Relaxed surfaces of Cu29Ge4Be3 (P31m)

Miller indices refer to the conventional cell with roughly a = 8.8 Å, c = 6.2 Å. A slab's termination, or an adsorbate's site, needn't be the most stable one. Unless it was free, the lattice is the bulk crystal's, which may come from another functional.

A (0001) slab (6 Be, 58 Cu and 8 Ge atoms), relaxed in RPBE with the first 24 atoms held:
72
Lattice="9.0257 0 0 -4.5129 7.8165 0 0 0 24.7831" pbc="T T F"
Cu 1.535 0 11.258
Ge 5.977 0 11.348
Cu -0.767 1.329 11.258
Cu 3.737 1.291 11.282
Ge 1.525 2.641 11.348
Cu 6.039 2.591 11.282
Cu -0.751 3.882 11.282
Cu 3.762 3.934 11.282
Ge -2.988 5.176 11.348
Cu 1.526 5.225 11.282
Cu -0.775 6.525 11.282
Cu 3.745 6.487 11.258
Ge 0 0 13.443
Cu 4.513 2.606 13.435
Cu 0 5.211 13.435
Cu 4.49 0 13.497
Cu 2.291 1.281 13.502
Cu 6.771 1.344 13.502
Cu -0.036 2.624 13.502
Cu -2.245 3.889 13.497
Cu 2.268 3.928 13.497
Cu 4.477 5.192 13.502
Cu -2.222 6.536 13.502
Cu 2.258 6.473 13.502
Ge 0 0 6.809
Cu 4.513 2.606 7.102
Cu 0 5.211 7.102
Cu 4.472 0 7.187
Cu 2.259 1.277 7.169
Cu 6.791 1.318 7.169
Cu -0.024 2.595 7.169
Cu -2.236 3.873 7.187
Cu 2.277 3.943 7.187
Cu 4.489 5.222 7.169
Cu -2.254 6.54 7.169
Cu 2.278 6.499 7.169
Be 2.993 0 9.166
Cu 7.547 0 9.208
Cu 0.74 1.281 9.208
Cu 5.267 1.312 9.193
Be -1.496 2.592 9.166
Cu 3.016 2.599 9.193
Cu 0.743 3.912 9.193
Cu 5.256 3.905 9.193
Cu -1.497 5.217 9.193
Be 3.017 5.225 9.166
Cu -3.773 6.536 9.208
Cu 0.754 6.504 9.193
Cu 5.266 1.296 15.546
Cu 3.002 2.608 15.546
Cu 0.758 3.904 15.546
Cu 5.27 3.912 15.546
Cu -1.51 5.208 15.546
Cu 0.753 6.52 15.546
Be 3.042 0 15.552
Cu 7.495 0 15.557
Cu 0.765 1.325 15.557
Be -1.521 2.635 15.552
Be 2.992 5.182 15.552
Cu -3.748 6.491 15.557
Cu 1.533 0 17.584
Cu -0.766 1.327 17.584
Cu 3.751 1.282 17.593
Cu 6.04 2.608 17.593
Cu -0.766 3.889 17.593
Cu 3.747 3.927 17.593
Cu 1.527 5.209 17.593
Cu -0.762 6.535 17.593
Cu 3.747 6.489 17.584
Ge 6.016 0 17.911
Ge 1.505 2.606 17.911
Ge -3.008 5.21 17.911

A (0001) slab with Cl added as an adsorbate (6 Be, 1 Cl, 58 Cu and 8 Ge atoms), relaxed in RPBE with the first 48 atoms held:
73
Lattice="9.0257 0 0 -4.5129 7.8165 0 0 0 24.7831" pbc="T T F"
Ge 6.016 0 5.623
Ge 1.505 2.606 5.623
Ge -3.008 5.21 5.623
Cu 1.533 0 5.949
Cu -0.766 1.327 5.949
Cu 3.751 1.282 5.94
Cu 6.04 2.608 5.94
Cu -0.766 3.889 5.94
Cu 3.747 3.927 5.94
Cu 1.527 5.209 5.94
Cu -0.762 6.535 5.94
Cu 3.747 6.489 5.949
Be 3.042 0 7.981
Cu 7.495 0 7.976
Cu 0.765 1.325 7.976
Cu 5.266 1.296 7.987
Be -1.521 2.635 7.981
Cu 3.002 2.608 7.987
Cu 0.758 3.904 7.987
Cu 5.27 3.912 7.987
Cu -1.51 5.208 7.987
Be 2.992 5.182 7.981
Cu -3.748 6.491 7.976
Cu 0.753 6.52 7.987
Cu 4.49 0 10.037
Cu 2.291 1.281 10.031
Cu 6.771 1.344 10.031
Cu -0.036 2.624 10.031
Cu -2.245 3.889 10.037
Cu 2.268 3.928 10.037
Cu 4.477 5.192 10.031
Cu -2.222 6.536 10.031
Cu 2.258 6.473 10.031
Ge 0 0 10.09
Cu 4.513 2.606 10.098
Cu 0 5.211 10.098
Ge 5.977 0 12.185
Ge 1.525 2.641 12.185
Ge -2.988 5.176 12.185
Cu 1.535 0 12.275
Cu -0.767 1.329 12.275
Cu 3.737 1.291 12.251
Cu 6.039 2.591 12.251
Cu -0.751 3.882 12.251
Cu 3.762 3.934 12.251
Cu 1.526 5.225 12.251
Cu -0.775 6.525 12.251
Cu 3.745 6.487 12.275
Cu 0.733 1.303 14.288
Cu 5.255 1.309 14.314
Cu 3.007 2.613 14.321
Be 3.013 5.223 14.345
Cu 3.026 7.812 14.305
Be 7.481 2.653 14.406
Cu 0.709 3.937 14.357
Cu 5.276 3.904 14.356
Cu -1.509 5.227 14.373
Cu 0.729 6.487 14.359
Cu -3.753 6.55 14.352
Be -1.553 7.782 14.407
Cu 4.469 0.031 16.318
Cu 2.241 1.289 16.339
Cu 6.767 1.307 16.337
Cu -0.028 2.554 16.325
Cu 2.26 3.931 16.333
Cu 4.431 5.222 16.321
Cu 4.485 2.601 16.405
Cu 6.767 3.855 16.405
Cu 2.264 6.504 16.35
Cu -2.282 6.568 16.437
Cu 0.028 5.21 16.503
Ge 8.98 0.01 16.702
Cl -1.569 5.167 18.326

A (0001) slab with Cl added as an adsorbate (6 Be, 1 Cl, 58 Cu and 8 Ge atoms), relaxed in RPBE with the first 48 atoms held:
73
Lattice="9.0257 0 0 -4.5129 7.8165 0 0 0 24.7831" pbc="T T F"
Ge 6.016 0 5.623
Ge 1.505 2.606 5.623
Ge -3.008 5.21 5.623
Cu 1.533 0 5.949
Cu -0.766 1.327 5.949
Cu 3.751 1.282 5.94
Cu 6.04 2.608 5.94
Cu -0.766 3.889 5.94
Cu 3.747 3.927 5.94
Cu 1.527 5.209 5.94
Cu -0.762 6.535 5.94
Cu 3.747 6.489 5.949
Be 3.042 0 7.981
Cu 7.495 0 7.976
Cu 0.765 1.325 7.976
Cu 5.266 1.296 7.987
Be -1.521 2.635 7.981
Cu 3.002 2.608 7.987
Cu 0.758 3.904 7.987
Cu 5.27 3.912 7.987
Cu -1.51 5.208 7.987
Be 2.992 5.182 7.981
Cu -3.748 6.491 7.976
Cu 0.753 6.52 7.987
Cu 4.49 0 10.037
Cu 2.291 1.281 10.031
Cu 6.771 1.344 10.031
Cu -0.036 2.624 10.031
Cu -2.245 3.889 10.037
Cu 2.268 3.928 10.037
Cu 4.477 5.192 10.031
Cu -2.222 6.536 10.031
Cu 2.258 6.473 10.031
Ge 0 0 10.09
Cu 4.513 2.606 10.098
Cu 0 5.211 10.098
Ge 5.977 0 12.185
Ge 1.525 2.641 12.185
Ge -2.988 5.176 12.185
Cu 1.535 0 12.275
Cu -0.767 1.329 12.275
Cu 3.737 1.291 12.251
Cu 6.039 2.591 12.251
Cu -0.751 3.882 12.251
Cu 3.762 3.934 12.251
Cu 1.526 5.225 12.251
Cu -0.775 6.525 12.251
Cu 3.745 6.487 12.275
Cu 7.543 0.003 14.305
Cu 0.734 1.301 14.292
Cu 3.01 2.611 14.315
Cu 5.254 3.908 14.319
Cu 5.225 1.282 14.366
Be -1.501 2.605 14.355
Cu 0.716 3.944 14.369
Cu -1.494 5.247 14.365
Be 3.012 5.222 14.356
Cu 0.726 6.508 14.362
Cu -3.738 6.555 14.363
Be -1.503 7.809 14.358
Cu 2.234 1.301 16.307
Cu 6.788 1.304 16.346
Cu -0.037 2.567 16.349
Cu 6.773 3.831 16.306
Cu 2.285 3.926 16.336
Cu 2.32 6.475 16.31
Cu 4.486 0.02 16.406
Cu 4.503 2.609 16.41
Cu 4.488 5.194 16.352
Cu -2.309 6.524 16.442
Cu 0.027 5.146 16.5
Ge 8.992 0.008 16.706
Cl -0.741 6.52 18.32

A (0001) slab with Cl added as an adsorbate (6 Be, 1 Cl, 58 Cu and 8 Ge atoms), relaxed in RPBE with the first 48 atoms held:
73
Lattice="9.0257 0 0 -4.5129 7.8165 0 0 0 24.7831" pbc="T T F"
Ge 6.016 0 5.623
Ge 1.505 2.606 5.623
Ge -3.008 5.21 5.623
Cu 1.533 0 5.949
Cu -0.766 1.327 5.949
Cu 3.751 1.282 5.94
Cu 6.04 2.608 5.94
Cu -0.766 3.889 5.94
Cu 3.747 3.927 5.94
Cu 1.527 5.209 5.94
Cu -0.762 6.535 5.94
Cu 3.747 6.489 5.949
Be 3.042 0 7.981
Cu 7.495 0 7.976
Cu 0.765 1.325 7.976
Cu 5.266 1.296 7.987
Be -1.521 2.635 7.981
Cu 3.002 2.608 7.987
Cu 0.758 3.904 7.987
Cu 5.27 3.912 7.987
Cu -1.51 5.208 7.987
Be 2.992 5.182 7.981
Cu -3.748 6.491 7.976
Cu 0.753 6.52 7.987
Cu 4.49 0 10.037
Cu 2.291 1.281 10.031
Cu 6.771 1.344 10.031
Cu -0.036 2.624 10.031
Cu -2.245 3.889 10.037
Cu 2.268 3.928 10.037
Cu 4.477 5.192 10.031
Cu -2.222 6.536 10.031
Cu 2.258 6.473 10.031
Ge 0 0 10.09
Cu 4.513 2.606 10.098
Cu 0 5.211 10.098
Ge 5.977 0 12.185
Ge 1.525 2.641 12.185
Ge -2.988 5.176 12.185
Cu 1.535 0 12.275
Cu -0.767 1.329 12.275
Cu 3.737 1.291 12.251
Cu 6.039 2.591 12.251
Cu -0.751 3.882 12.251
Cu 3.762 3.934 12.251
Cu 1.526 5.225 12.251
Cu -0.775 6.525 12.251
Cu 3.745 6.487 12.275
Be 3.004 0 14.334
Cu 7.526 0 14.296
Cu 5.219 1.295 14.349
Cu 0.731 3.911 14.321
Cu 5.244 3.906 14.321
Cu 0.707 6.522 14.349
Cu 0.766 1.27 14.355
Cu 3.002 2.575 14.352
Be 7.524 2.596 14.351
Cu -1.511 5.242 14.352
Be 3.011 5.22 14.351
Cu -3.747 6.547 14.355
Cu 6.764 1.342 16.324
Cu 2.266 3.944 16.334
Cu 6.779 3.872 16.334
Cu 2.251 6.475 16.324
Cu 4.502 0 16.392
Cu 2.237 1.316 16.431
Cu -0.045 2.59 16.356
Cu 4.519 2.657 16.399
Cu 0.006 5.159 16.399
Cu 4.468 5.227 16.356
Cu -2.276 6.5 16.431
Ge 8.911 0 16.641
Cl 3.129 0 18.331

A (0001) slab with Cl added as an adsorbate (6 Be, 1 Cl, 58 Cu and 8 Ge atoms), relaxed in RPBE with the first 48 atoms held:
73
Lattice="9.0257 0 0 -4.5129 7.8165 0 0 0 24.7831" pbc="T T F"
Ge 6.016 0 5.623
Ge 1.505 2.606 5.623
Ge -3.008 5.21 5.623
Cu 1.533 0 5.949
Cu -0.766 1.327 5.949
Cu 3.751 1.282 5.94
Cu 6.04 2.608 5.94
Cu -0.766 3.889 5.94
Cu 3.747 3.927 5.94
Cu 1.527 5.209 5.94
Cu -0.762 6.535 5.94
Cu 3.747 6.489 5.949
Be 3.042 0 7.981
Cu 7.495 0 7.976
Cu 0.765 1.325 7.976
Cu 5.266 1.296 7.987
Be -1.521 2.635 7.981
Cu 3.002 2.608 7.987
Cu 0.758 3.904 7.987
Cu 5.27 3.912 7.987
Cu -1.51 5.208 7.987
Be 2.992 5.182 7.981
Cu -3.748 6.491 7.976
Cu 0.753 6.52 7.987
Cu 4.49 0 10.037
Cu 2.291 1.281 10.031
Cu 6.771 1.344 10.031
Cu -0.036 2.624 10.031
Cu -2.245 3.889 10.037
Cu 2.268 3.928 10.037
Cu 4.477 5.192 10.031
Cu -2.222 6.536 10.031
Cu 2.258 6.473 10.031
Ge 0 0 10.09
Cu 4.513 2.606 10.098
Cu 0 5.211 10.098
Ge 5.977 0 12.185
Ge 1.525 2.641 12.185
Ge -2.988 5.176 12.185
Cu 1.535 0 12.275
Cu -0.767 1.329 12.275
Cu 3.737 1.291 12.251
Cu 6.039 2.591 12.251
Cu -0.751 3.882 12.251
Cu 3.762 3.934 12.251
Cu 1.526 5.225 12.251
Cu -0.775 6.525 12.251
Cu 3.745 6.487 12.275
Cu 0.753 1.284 14.296
Cu 3.027 2.604 14.32
Cu 0.745 3.905 14.329
Cu 5.258 3.911 14.329
Cu -1.486 5.213 14.32
Cu -3.76 6.532 14.296
Be 3.078 0 14.431
Cu 7.544 0 14.37
Cu 5.276 1.306 14.359
Be 7.497 2.539 14.421
Be 2.984 5.277 14.421
Cu 0.763 6.51 14.359
Cu 2.262 1.295 16.335
Cu -2.246 3.889 16.336
Cu 2.267 3.928 16.336
Cu -2.251 6.522 16.335
Cu 4.436 0 16.4
Cu 6.796 1.356 16.432
Cu -0.021 2.583 16.354
Cu 4.492 2.655 16.396
Cu -0.021 5.162 16.396
Cu 4.492 5.234 16.354
Cu 2.284 6.461 16.432
Ge 0.078 0 16.65
Cl 5.83 0 18.309

A (0001) slab with OH added as an adsorbate (6 Be, 58 Cu, 8 Ge, 1 H and 1 O atoms), relaxed in RPBE with the first 48 atoms held:
74
Lattice="9.0257 0 0 -4.5129 7.8165 0 0 0 24.7831" pbc="T T F"
Ge 6.016 0 5.623
Ge 1.505 2.606 5.623
Ge -3.008 5.21 5.623
Cu 1.533 0 5.949
Cu -0.766 1.327 5.949
Cu 3.751 1.282 5.94
Cu 6.04 2.608 5.94
Cu -0.766 3.889 5.94
Cu 3.747 3.927 5.94
Cu 1.527 5.209 5.94
Cu -0.762 6.535 5.94
Cu 3.747 6.489 5.949
Be 3.042 0 7.981
Cu 7.495 0 7.976
Cu 0.765 1.325 7.976
Cu 5.266 1.296 7.987
Be -1.521 2.635 7.981
Cu 3.002 2.608 7.987
Cu 0.758 3.904 7.987
Cu 5.27 3.912 7.987
Cu -1.51 5.208 7.987
Be 2.992 5.182 7.981
Cu -3.748 6.491 7.976
Cu 0.753 6.52 7.987
Cu 4.49 0 10.037
Cu 2.291 1.281 10.031
Cu 6.771 1.344 10.031
Cu -0.036 2.624 10.031
Cu -2.245 3.889 10.037
Cu 2.268 3.928 10.037
Cu 4.477 5.192 10.031
Cu -2.222 6.536 10.031
Cu 2.258 6.473 10.031
Ge 0 0 10.09
Cu 4.513 2.606 10.098
Cu 0 5.211 10.098
Ge 5.977 0 12.185
Ge 1.525 2.641 12.185
Ge -2.988 5.176 12.185
Cu 1.535 0 12.275
Cu -0.767 1.329 12.275
Cu 3.737 1.291 12.251
Cu 6.039 2.591 12.251
Cu -0.751 3.882 12.251
Cu 3.762 3.934 12.251
Cu 1.526 5.225 12.251
Cu -0.775 6.525 12.251
Cu 3.745 6.487 12.275
Cu 7.54 0.002 14.305
Cu 0.738 1.295 14.294
Cu 3.014 2.608 14.312
Cu 5.26 3.909 14.316
Cu 5.228 1.282 14.364
Be -1.499 2.602 14.354
Cu 0.719 3.936 14.369
Be 3.012 5.217 14.352
Cu -1.49 5.253 14.377
Cu -3.742 6.55 14.358
Cu 0.72 6.506 14.371
Be -1.506 7.806 14.351
Cu 2.239 1.307 16.307
Cu 6.778 3.825 16.302
Cu 2.295 3.913 16.34
Cu 2.322 6.468 16.307
Cu 4.507 0.063 16.417
Cu 6.79 1.303 16.351
Cu -0.032 2.552 16.355
Cu 4.511 2.616 16.412
Cu 4.482 5.183 16.351
Cu 0.064 5.085 16.52
Cu -2.37 6.536 16.457
Ge 8.981 0.006 16.702
O -0.76 6.5 17.757
H -0.794 6.558 18.725

A (0001) slab with OH added as an adsorbate (6 Be, 58 Cu, 8 Ge, 1 H and 1 O atoms), relaxed in RPBE with the first 48 atoms held:
74
Lattice="9.0257 0 0 -4.5129 7.8165 0 0 0 24.7831" pbc="T T F"
Ge 6.016 0 5.623
Ge 1.505 2.606 5.623
Ge -3.008 5.21 5.623
Cu 1.533 0 5.949
Cu -0.766 1.327 5.949
Cu 3.751 1.282 5.94
Cu 6.04 2.608 5.94
Cu -0.766 3.889 5.94
Cu 3.747 3.927 5.94
Cu 1.527 5.209 5.94
Cu -0.762 6.535 5.94
Cu 3.747 6.489 5.949
Be 3.042 0 7.981
Cu 7.495 0 7.976
Cu 0.765 1.325 7.976
Cu 5.266 1.296 7.987
Be -1.521 2.635 7.981
Cu 3.002 2.608 7.987
Cu 0.758 3.904 7.987
Cu 5.27 3.912 7.987
Cu -1.51 5.208 7.987
Be 2.992 5.182 7.981
Cu -3.748 6.491 7.976
Cu 0.753 6.52 7.987
Cu 4.49 0 10.037
Cu 2.291 1.281 10.031
Cu 6.771 1.344 10.031
Cu -0.036 2.624 10.031
Cu -2.245 3.889 10.037
Cu 2.268 3.928 10.037
Cu 4.477 5.192 10.031
Cu -2.222 6.536 10.031
Cu 2.258 6.473 10.031
Ge 0 0 10.09
Cu 4.513 2.606 10.098
Cu 0 5.211 10.098
Ge 5.977 0 12.185
Ge 1.525 2.641 12.185
Ge -2.988 5.176 12.185
Cu 1.535 0 12.275
Cu -0.767 1.329 12.275
Cu 3.737 1.291 12.251
Cu 6.039 2.591 12.251
Cu -0.751 3.882 12.251
Cu 3.762 3.934 12.251
Cu 1.526 5.225 12.251
Cu -0.775 6.525 12.251
Cu 3.745 6.487 12.275
Be 3.003 0 14.319
Cu 7.531 0 14.296
Cu 0.734 3.911 14.319
Cu 5.246 3.906 14.319
Cu 0.772 1.27 14.357
Cu 5.221 1.293 14.351
Be -1.5 2.597 14.351
Cu 3.004 2.573 14.354
Cu -1.509 5.244 14.354
Be 3.013 5.22 14.351
Cu -3.741 6.547 14.357
Cu 0.708 6.523 14.351
Cu 6.768 1.344 16.327
Cu 2.27 3.948 16.335
Cu 6.783 3.868 16.335
Cu 2.256 6.473 16.327
Cu 4.554 0 16.412
Cu -0.045 2.593 16.357
Cu 4.526 2.66 16.399
Cu 0.013 5.156 16.399
Cu 4.468 5.223 16.357
Cu 2.224 1.355 16.452
Cu -2.289 6.462 16.452
Ge 8.911 0 16.633
O 3.06 0 17.806
H 3.094 0 18.776

A (0001) slab with OH added as an adsorbate (6 Be, 58 Cu, 8 Ge, 1 H and 1 O atoms), relaxed in RPBE with the first 48 atoms held:
74
Lattice="9.0257 0 0 -4.5129 7.8165 0 0 0 24.7831" pbc="T T F"
Ge 6.016 0 5.623
Ge 1.505 2.606 5.623
Ge -3.008 5.21 5.623
Cu 1.533 0 5.949
Cu -0.766 1.327 5.949
Cu 3.751 1.282 5.94
Cu 6.04 2.608 5.94
Cu -0.766 3.889 5.94
Cu 3.747 3.927 5.94
Cu 1.527 5.209 5.94
Cu -0.762 6.535 5.94
Cu 3.747 6.489 5.949
Be 3.042 0 7.981
Cu 7.495 0 7.976
Cu 0.765 1.325 7.976
Cu 5.266 1.296 7.987
Be -1.521 2.635 7.981
Cu 3.002 2.608 7.987
Cu 0.758 3.904 7.987
Cu 5.27 3.912 7.987
Cu -1.51 5.208 7.987
Be 2.992 5.182 7.981
Cu -3.748 6.491 7.976
Cu 0.753 6.52 7.987
Cu 4.49 0 10.037
Cu 2.291 1.281 10.031
Cu 6.771 1.344 10.031
Cu -0.036 2.624 10.031
Cu -2.245 3.889 10.037
Cu 2.268 3.928 10.037
Cu 4.477 5.192 10.031
Cu -2.222 6.536 10.031
Cu 2.258 6.473 10.031
Ge 0 0 10.09
Cu 4.513 2.606 10.098
Cu 0 5.211 10.098
Ge 5.977 0 12.185
Ge 1.525 2.641 12.185
Ge -2.988 5.176 12.185
Cu 1.535 0 12.275
Cu -0.767 1.329 12.275
Cu 3.737 1.291 12.251
Cu 6.039 2.591 12.251
Cu -0.751 3.882 12.251
Cu 3.762 3.934 12.251
Cu 1.526 5.225 12.251
Cu -0.775 6.525 12.251
Cu 3.745 6.487 12.275
Cu 0.744 1.288 14.307
Cu 3.019 2.588 14.348
Cu 0.739 3.908 14.347
Cu 5.253 3.904 14.347
Cu -1.495 5.226 14.349
Cu 5.257 6.523 14.305
Cu 3.023 7.813 14.302
Cu 5.278 1.314 14.352
Be 7.539 2.574 14.38
Be 3.027 5.24 14.383
Cu 0.763 6.499 14.351
Be -1.535 7.814 14.376
Cu 2.282 3.947 16.35
Cu 2.226 1.262 16.365
Cu 6.829 1.287 16.37
Cu -0.016 2.567 16.364
Cu 4.516 2.6 16.435
Cu -2.232 3.866 16.351
Cu 0 5.212 16.435
Cu 4.498 5.247 16.364
Cu 2.311 6.522 16.369
Cu -2.295 6.554 16.367
Cu -0.049 7.814 16.352
Ge 9.019 0.002 17.235
O 8.945 0.031 19.082
H -3.72 7.67 19.47
